Relaxed point defects in Cu2InGaTe4 (I-4)

Each is one defect in a periodic cell, named by the atoms that it adds and removes. Nearby atoms may have rearranged, and its site needn't be the most stable one. Unless it was free, the lattice is the bulk crystal's, which may come from another functional.

One Ga vacancy (Cu12Ga5In6Te24, charge -3), relaxed in r2SCAN+rVV10:
47
Lattice="3.0481 -9.1444 -6.1008 3.0481 9.1444 -6.1008 9.1444 -3.0481 6.1008" pbc="T T T"
Cu 6.134 -3.112 -9.211
Ga 9.149 -0.038 -9.164
Cu 6.089 3.053 -9.109
Te 4.518 -4.451 -7.658
Te 7.697 -1.683 -7.69
Te 4.501 1.657 -7.621
In 6.165 -6.232 -6.176
Cu 9.225 -3.097 -6.152
Cu 3.052 -3.042 -6.103
In 12.18 -0.006 -6.096
Cu 9.101 2.948 -6.066
Cu 3.046 9.131 -6.098
In 6.255 0.066 -6.031
Cu 3.079 3.154 -6.044
In 5.946 6.035 -6.01
Te 7.731 -4.506 -4.55
Te 4.43 -7.692 -4.498
Te 13.855 -4.521 -4.498
Te 4.46 -1.574 -4.544
Te 10.536 -1.617 -4.511
Te 7.676 1.682 -4.392
Te 4.544 4.388 -4.385
Cu 9.158 -6.1 -3.091
Ga 6.073 -3.064 -3.059
Ga 12.236 -3.025 -3.051
Cu 9.137 0.042 -3.122
Cu 3.113 0.037 -2.997
Ga 12.155 3.053 -3.024
Cu 9.089 6.074 -2.982
Te 4.747 1.498 -1.705
Te 7.446 4.603 -1.705
Te 10.744 -10.793 -1.595
Te 7.551 -7.486 -1.604
Te 10.738 -4.691 -1.594
Te 1.461 -1.378 -1.611
Te 7.542 -1.386 -1.602
Te 10.717 1.395 -1.565
Te 4.633 -4.686 -1.535
Cu 5.998 0.017 -0.066
In 9.07 3.176 -0.082
In 9.121 -3.034 0.022
Te 7.493 1.438 1.526
Te 10.793 -7.54 1.595
Te 7.453 -4.659 1.576
Te 4.694 -1.474 1.56
Te 10.814 -1.443 1.586
Ga 9.151 0.035 3.038

One Ga vacancy (Cu12Ga5In6Te24, charge -1, atomic moments summing to 1.5 μB), relaxed in r2SCAN+rVV10:
47
Lattice="3.0481 -9.1444 -6.1008 3.0481 9.1444 -6.1008 9.1444 -3.0481 6.1008" pbc="T T T"
Cu 6.113 -3.098 -9.179
Ga 9.135 -0.026 -9.163
Cu 6.102 3.055 -9.123
Te 4.517 -4.46 -7.654
Te 7.682 -1.678 -7.679
Te 4.507 1.66 -7.651
In 6.171 -6.23 -6.165
Cu 9.19 -3.097 -6.141
Cu 3.056 -3.043 -6.093
In 12.171 0.008 -6.1
Cu 9.092 2.961 -6.079
Cu 3.083 3.131 -6.069
In 6.218 0.076 -6.018
In 5.96 6.039 -6.04
Te 4.426 -7.694 -4.511
Te 7.727 -4.513 -4.539
Te 13.862 -4.524 -4.52
Te 4.462 -1.575 -4.531
Te 10.519 -1.626 -4.526
Te 7.723 1.684 -4.391
Te 4.498 4.406 -4.403
Cu 9.155 -6.097 -3.082
Ga 6.08 -3.062 -3.053
Cu 9.151 0.024 -3.078
Ga 12.23 -3.045 -3.041
Cu 3.117 0.043 -2.995
Ga 12.174 3.067 -3.046
Cu 9.098 6.072 -3.014
Te 4.778 1.475 -1.696
Te 7.435 4.637 -1.707
Te 10.726 -10.806 -1.589
Te 7.54 -7.477 -1.608
Te 10.747 -4.71 -1.595
Te 1.462 -1.366 -1.606
Te 7.547 -1.396 -1.59
Te 10.726 1.414 -1.57
Te 4.632 -4.689 -1.546
In 9.057 3.158 -0.06
In 9.153 -3.041 0.01
Cu 6.025 0.014 -0.042
Cu 12.189 6.088 -0.002
Te 7.487 1.437 1.546
Te 10.797 -7.545 1.594
Te 7.464 -4.648 1.562
Te 4.678 -1.475 1.562
Te 10.829 -1.444 1.588
Ga 9.15 0.018 3.037

One Ga vacancy (Cu12Ga5In6Te24, charge +1), relaxed in r2SCAN+rVV10:
47
Lattice="3.0481 -9.1444 -6.1008 3.0481 9.1444 -6.1008 9.1444 -3.0481 6.1008" pbc="T T T"
Cu 6.09 -3.083 -9.155
Ga 9.114 -0.02 -9.16
Te 7.668 -1.681 -7.671
Te 4.52 1.682 -7.674
Te 4.525 -4.462 -7.643
In 6.185 -6.24 -6.159
Cu 9.176 -3.103 -6.143
Cu 3.066 -3.034 -6.09
In 12.16 0.022 -6.102
Cu 9.058 2.969 -6.074
Cu 3.096 3.129 -6.079
In 5.958 6.051 -6.055
In 6.2 0.095 -6.006
Te 4.412 -7.698 -4.528
Te 7.732 -4.52 -4.538
Te 13.87 -4.522 -4.532
Te 4.475 -1.578 -4.527
Te 10.512 -1.637 -4.541
Te 7.751 1.686 -4.368
Te 4.461 4.432 -4.405
Cu 9.148 -6.1 -3.066
Cu 9.176 0.012 -3.057
Cu 3.066 -6.071 -3.048
Ga 6.097 -3.057 -3.044
Ga 12.237 -3.049 -3.03
Cu 3.128 0.051 -2.999
Cu 9.091 6.067 -3.025
Te 4.804 1.432 -1.689
Te 7.421 4.643 -1.72
Te 10.705 -10.819 -1.591
Te 7.514 -7.463 -1.606
Te 4.626 -4.684 -1.557
Te 10.761 -4.723 -1.604
Te 7.567 -1.397 -1.584
Te 1.461 -1.349 -1.616
Te 10.733 1.424 -1.576
In 9.18 -3.048 0.002
Cu 6.067 0.006 -0.013
In 9.052 3.149 -0.048
Cu 12.181 6.092 -0.013
Te 10.793 -7.53 1.587
Te 7.459 -4.629 1.551
Te 4.665 -1.469 1.567
Te 10.847 -1.443 1.585
Te 7.496 1.435 1.573
Ga 9.124 -6.06 3.041
Ga 9.161 0.002 3.049

One Ga vacancy (Cu12Ga5In6Te24, charge -2, atomic moments summing to 0.7 μB), relaxed in r2SCAN+rVV10:
47
Lattice="3.0481 -9.1444 -6.1008 3.0481 9.1444 -6.1008 9.1444 -3.0481 6.1008" pbc="T T T"
Cu 6.13 -3.106 -9.188
Ga 9.141 -0.03 -9.165
Cu 6.095 3.054 -9.115
Te 4.519 -4.454 -7.655
Te 7.696 -1.683 -7.679
Te 4.502 1.654 -7.641
In 6.168 -6.242 -6.176
Cu 9.215 -3.095 -6.146
Cu 3.053 -3.041 -6.1
In 12.186 0.001 -6.102
Cu 9.115 2.971 -6.079
Cu 3.068 3.121 -6.061
In 6.221 0.064 -6.019
In 5.97 6.043 -6.019
Te 7.727 -4.511 -4.55
Te 4.427 -7.693 -4.503
Te 13.867 -4.521 -4.503
Te 4.45 -1.578 -4.535
Te 10.532 -1.617 -4.517
Te 7.714 1.688 -4.412
Te 4.508 4.385 -4.417
Cu 9.156 -6.1 -3.093
Ga 6.076 -3.063 -3.063
Cu 9.141 0.027 -3.084
Ga 12.228 -3.045 -3.039
Cu 3.119 0.041 -2.984
Ga 12.175 3.058 -3.031
Cu 9.099 6.08 -2.983
Te 4.759 1.509 -1.722
Te 7.453 4.618 -1.711
Te 10.748 -10.791 -1.595
Te 7.547 -7.483 -1.605
Te 10.734 -4.703 -1.594
Te 1.465 -1.378 -1.601
Te 7.528 -1.388 -1.594
Te 10.717 1.405 -1.563
Te 4.636 -4.688 -1.543
Cu 5.986 0.025 -0.064
In 9.058 3.174 -0.063
In 9.127 -3.036 0.017
Cu 12.192 6.086 -0.003
Te 7.485 1.435 1.528
Te 10.798 -7.544 1.596
Te 7.461 -4.651 1.584
Te 4.691 -1.472 1.572
Te 10.809 -1.457 1.591
Ga 9.152 0.036 3.037

One Ga vacancy (Cu12Ga5In6Te24, atomic moments summing to 0.7 μB), relaxed in r2SCAN+rVV10:
47
Lattice="3.0481 -9.1444 -6.1008 3.0481 9.1444 -6.1008 9.1444 -3.0481 6.1008" pbc="T T T"
Cu 6.108 -3.085 -9.167
Ga 9.129 -0.019 -9.157
Cu 6.106 3.058 -9.124
Te 4.52 -4.458 -7.656
Te 7.682 -1.683 -7.674
Te 4.508 1.658 -7.66
In 6.174 -6.237 -6.167
Cu 9.187 -3.096 -6.136
Cu 3.06 -3.038 -6.092
In 12.175 0.015 -6.097
Cu 9.102 2.975 -6.079
Cu 3.078 3.116 -6.08
In 6.214 0.082 -6.004
In 5.971 6.047 -6.033
Te 4.421 -7.692 -4.515
Te 7.725 -4.515 -4.543
Te 13.872 -4.519 -4.525
Te 4.464 -1.575 -4.532
Te 10.519 -1.628 -4.529
Te 7.745 1.697 -4.39
Te 4.462 4.411 -4.424
Cu 9.156 -6.097 -3.087
Ga 6.077 -3.062 -3.053
Cu 9.155 0.014 -3.063
Ga 12.227 -3.058 -3.031
Cu 3.119 0.048 -2.997
Cu 9.1 6.078 -3.008
Te 4.789 1.48 -1.719
Te 7.438 4.641 -1.709
Te 10.726 -10.801 -1.588
Te 7.538 -7.471 -1.607
Te 10.741 -4.719 -1.597
Te 1.469 -1.361 -1.598
Te 7.542 -1.392 -1.592
Te 10.728 1.416 -1.576
Te 4.631 -4.693 -1.544
In 9.058 3.157 -0.051
In 9.148 -3.044 0.007
Cu 6.024 0.029 -0.043
Te 7.49 1.436 1.546
Te 10.803 -7.542 1.597
Te 7.463 -4.643 1.576
Te 4.68 -1.465 1.571
Te 10.822 -1.451 1.581
Ga 9.156 0.018 3.039
Ga 9.142 -6.071 3.057
Cu 9.143 -3.051 6.093

One Ga vacancy (Cu12Ga5In6Te24, atomic moments summing to 0.7 μB), relaxed in HSE06:
47
Lattice="3.0481 -9.1444 -6.1008 3.0481 9.1444 -6.1008 9.1444 -3.0481 6.1008" pbc="T T T"
Cu 6.106 -3.086 -9.168
Ga 9.127 -0.02 -9.155
Te 4.531 -4.497 -7.655
Te 7.675 -1.654 -7.674
Te 4.526 1.628 -7.66
In 6.171 -6.213 -6.155
Cu 9.183 -3.099 -6.142
Cu 3.063 -3.043 -6.1
Cu 9.099 2.984 -6.077
Cu 3.072 3.107 -6.099
In 5.989 6.053 -6.053
In 6.206 0.077 -6.003
Te 4.455 -7.699 -4.519
Te 7.704 -4.505 -4.537
Te 13.845 -4.51 -4.52
Te 4.493 -1.582 -4.53
Te 10.551 -1.635 -4.535
Te 7.713 1.719 -4.375
Te 4.471 4.409 -4.447
Cu 9.146 -6.103 -3.085
Cu 9.154 0.017 -3.073
Cu 3.062 -6.085 -3.034
Ga 6.08 -3.06 -3.05
Ga 12.222 -3.058 -3.017
Cu 3.124 0.052 -3.006
Cu 9.09 6.071 -3.01
Te 4.795 1.494 -1.699
Te 7.424 4.59 -1.719
Te 10.711 -10.776 -1.586
Te 7.532 -7.504 -1.593
Te 10.729 -4.697 -1.592
Te 1.482 -1.379 -1.594
Te 7.557 -1.42 -1.591
Te 10.722 1.452 -1.579
Te 4.628 -4.667 -1.546
In 9.13 -9.128 0.003
In 9.149 -3.044 0.005
Cu 6.044 0.024 -0.038
In 9.064 3.152 -0.047
Te 10.776 -7.533 1.597
Te 7.49 -4.647 1.579
Te 4.656 -1.458 1.566
Te 10.791 -1.441 1.586
Te 7.519 1.435 1.554
Ga 9.146 -6.066 3.054
Ga 9.151 0.015 3.051
Cu 9.14 -3.048 6.089

One Ga vacancy (Cu12Ga5In6Te24, charge -1, atomic moments summing to 1.4 μB), relaxed in HSE06:
47
Lattice="3.0481 -9.1444 -6.1008 3.0481 9.1444 -6.1008 9.1444 -3.0481 6.1008" pbc="T T T"
Cu 6.125 -3.112 -9.196
Ga 9.132 -0.027 -9.155
Cu 6.103 3.056 -9.129
Te 4.536 -4.494 -7.656
Te 7.673 -1.657 -7.681
Te 4.52 1.632 -7.643
In 6.169 -6.223 -6.157
Cu 9.188 -3.102 -6.149
Cu 3.062 -3.047 -6.101
In 12.173 0.008 -6.103
Cu 9.094 2.964 -6.08
Cu 3.073 3.128 -6.079
In 6.216 0.075 -6.019
In 5.96 6.037 -6.044
Te 4.453 -7.703 -4.512
Te 7.701 -4.504 -4.541
Te 13.835 -4.519 -4.511
Te 4.491 -1.578 -4.529
Te 10.543 -1.628 -4.53
Te 7.681 1.716 -4.383
Te 4.536 4.371 -4.407
Cu 9.152 -6.101 -3.092
Cu 9.139 0.031 -3.089
Ga 6.08 -3.062 -3.046
Ga 12.229 -3.04 -3.03
Cu 3.138 0.058 -2.987
Ga 12.175 3.07 -3.039
Cu 9.086 6.063 -3.015
Te 4.798 1.533 -1.687
Te 7.413 4.583 -1.718
Te 10.715 -10.783 -1.591
Te 7.545 -7.508 -1.604
Te 10.738 -4.687 -1.595
Te 1.476 -1.387 -1.609
Te 7.555 -1.42 -1.585
Te 10.708 1.447 -1.571
Te 4.623 -4.665 -1.541
In 9.059 3.158 -0.057
In 9.156 -3.039 0.01
Cu 6.025 0.016 -0.043
Cu 12.188 6.087 -0.007
Te 7.519 1.433 1.542
Te 10.768 -7.535 1.594
Te 7.491 -4.653 1.566
Te 4.647 -1.474 1.564
Te 10.803 -1.437 1.597
Ga 9.151 0.02 3.047

One Ga vacancy (Cu12Ga5In6Te24, charge -2, atomic moments summing to 0.7 μB), relaxed in HSE06:
47
Lattice="3.0481 -9.1444 -6.1008 3.0481 9.1444 -6.1008 9.1444 -3.0481 6.1008" pbc="T T T"
Cu 6.148 -3.125 -9.207
Ga 9.14 -0.039 -9.157
Cu 6.095 3.055 -9.115
Te 4.544 -4.487 -7.657
Te 7.687 -1.668 -7.675
Te 4.51 1.623 -7.631
In 6.175 -6.247 -6.175
Cu 9.219 -3.105 -6.155
Cu 3.06 -3.048 -6.108
In 12.186 0.001 -6.104
Cu 9.111 2.971 -6.081
Cu 3.064 3.125 -6.071
In 6.218 0.063 -6.019
In 5.972 6.042 -6.018
Te 7.699 -4.504 -4.553
Te 4.456 -7.701 -4.495
Te 13.845 -4.518 -4.493
Te 4.476 -1.583 -4.532
Te 10.55 -1.615 -4.517
Te 7.666 1.722 -4.401
Te 4.557 4.35 -4.42
Cu 9.157 -6.104 -3.107
Ga 6.08 -3.065 -3.059
Cu 9.124 0.038 -3.093
Ga 12.228 -3.042 -3.033
Cu 3.132 0.049 -2.97
Ga 12.165 3.059 -3.024
Cu 9.09 6.076 -2.97
Te 4.77 1.56 -1.735
Te 7.442 4.569 -1.725
Te 10.743 -10.758 -1.595
Te 7.555 -7.51 -1.605
Te 10.725 -4.678 -1.591
Te 1.471 -1.409 -1.603
Te 7.531 -1.409 -1.589
Te 10.693 1.437 -1.56
Te 4.627 -4.66 -1.538
Cu 5.972 0.035 -0.074
In 9.054 3.186 -0.062
In 9.129 -3.032 0.016
Cu 12.193 6.087 -0.006
Te 7.516 1.427 1.517
Te 10.768 -7.533 1.601
Te 7.482 -4.651 1.585
Te 4.668 -1.473 1.574
Te 10.793 -1.447 1.598
Ga 9.155 0.043 3.04

One Ga vacancy (Cu12Ga5In6Te24, charge -3), relaxed in HSE06:
47
Lattice="3.0481 -9.1444 -6.1008 3.0481 9.1444 -6.1008 9.1444 -3.0481 6.1008" pbc="T T T"
Cu 6.147 -3.135 -9.238
Ga 9.142 -0.047 -9.152
Cu 6.086 3.055 -9.103
Te 4.541 -4.478 -7.656
Te 7.681 -1.676 -7.692
Te 4.51 1.622 -7.607
In 6.173 -6.243 -6.177
Cu 9.229 -3.104 -6.158
Cu 3.054 -3.046 -6.108
In 12.176 -0.007 -6.098
Cu 9.097 2.941 -6.066
Cu 3.05 9.133 -6.103
In 6.271 0.073 -6.024
Cu 3.078 3.162 -6.049
In 5.938 6.027 -6.002
Te 7.697 -4.498 -4.553
Te 4.457 -7.697 -4.49
Te 13.837 -4.514 -4.491
Te 4.491 -1.579 -4.547
Te 10.561 -1.618 -4.503
Te 7.625 1.719 -4.376
Te 4.593 4.349 -4.376
Cu 9.162 -6.101 -3.109
Ga 6.072 -3.064 -3.051
Cu 9.115 0.053 -3.141
Ga 12.243 -3.022 -3.043
Cu 3.133 0.047 -2.988
Ga 12.147 3.053 -3.012
Cu 9.077 6.069 -2.97
Te 4.769 1.549 -1.723
Te 7.427 4.559 -1.721
Te 10.741 -10.762 -1.6
Te 7.561 -7.512 -1.611
Te 10.73 -4.662 -1.593
Te 1.47 -1.404 -1.616
Te 7.546 -1.406 -1.6
Te 10.691 1.417 -1.566
Te 4.625 -4.658 -1.529
Cu 5.987 0.025 -0.073
In 9.068 3.191 -0.089
In 9.12 -3.03 0.021
Te 7.53 1.432 1.514
Te 10.76 -7.532 1.601
Te 7.475 -4.66 1.577
Te 4.665 -1.474 1.565
Te 10.795 -1.437 1.588
Ga 9.158 0.042 3.043

One Ga vacancy (Cu12Ga5In6Te24, charge +1), relaxed in HSE06:
47
Lattice="3.0481 -9.1444 -6.1008 3.0481 9.1444 -6.1008 9.1444 -3.0481 6.1008" pbc="T T T"
Cu 6.097 -3.093 -9.165
Ga 9.111 -0.016 -9.154
Te 7.662 -1.662 -7.672
Te 4.532 1.648 -7.666
Te 4.539 -4.501 -7.646
Cu 9.177 -3.108 -6.15
In 6.182 -6.231 -6.146
Cu 3.071 -3.039 -6.095
In 12.16 0.023 -6.104
Cu 9.066 2.971 -6.081
Cu 3.082 3.122 -6.095
In 5.957 6.048 -6.064
In 6.2 0.093 -6.004
Te 4.436 -7.705 -4.527
Te 7.711 -4.509 -4.539
Te 13.848 -4.514 -4.526
Te 4.505 -1.576 -4.522
Te 10.533 -1.641 -4.546
Te 7.725 1.723 -4.357
Te 4.482 4.4 -4.412
Cu 3.065 -6.073 -3.05
Cu 9.144 -6.101 -3.074
Cu 9.169 0.021 -3.064
Ga 6.092 -3.062 -3.04
Ga 12.234 -3.047 -3.017
Cu 3.142 0.066 -2.992
Cu 9.08 6.065 -3.029
Te 4.825 1.477 -1.678
Te 7.403 4.593 -1.733
Te 10.693 -10.794 -1.588
Te 7.523 -7.497 -1.602
Te 10.752 -4.701 -1.601
Te 1.477 -1.367 -1.611
Te 7.575 -1.424 -1.587
Te 10.721 1.466 -1.58
Te 4.616 -4.665 -1.548
In 9.181 -3.05 0.001
Cu 6.074 0.003 -0.014
In 9.052 3.151 -0.039
Te 10.768 -7.527 1.585
Te 7.48 -4.633 1.557
Te 4.632 -1.464 1.564
Te 10.82 -1.439 1.592
Te 7.52 1.434 1.569
Ga 9.133 -6.052 3.038
Ga 9.157 0.001 3.05
Cu 9.134 -3.051 6.084
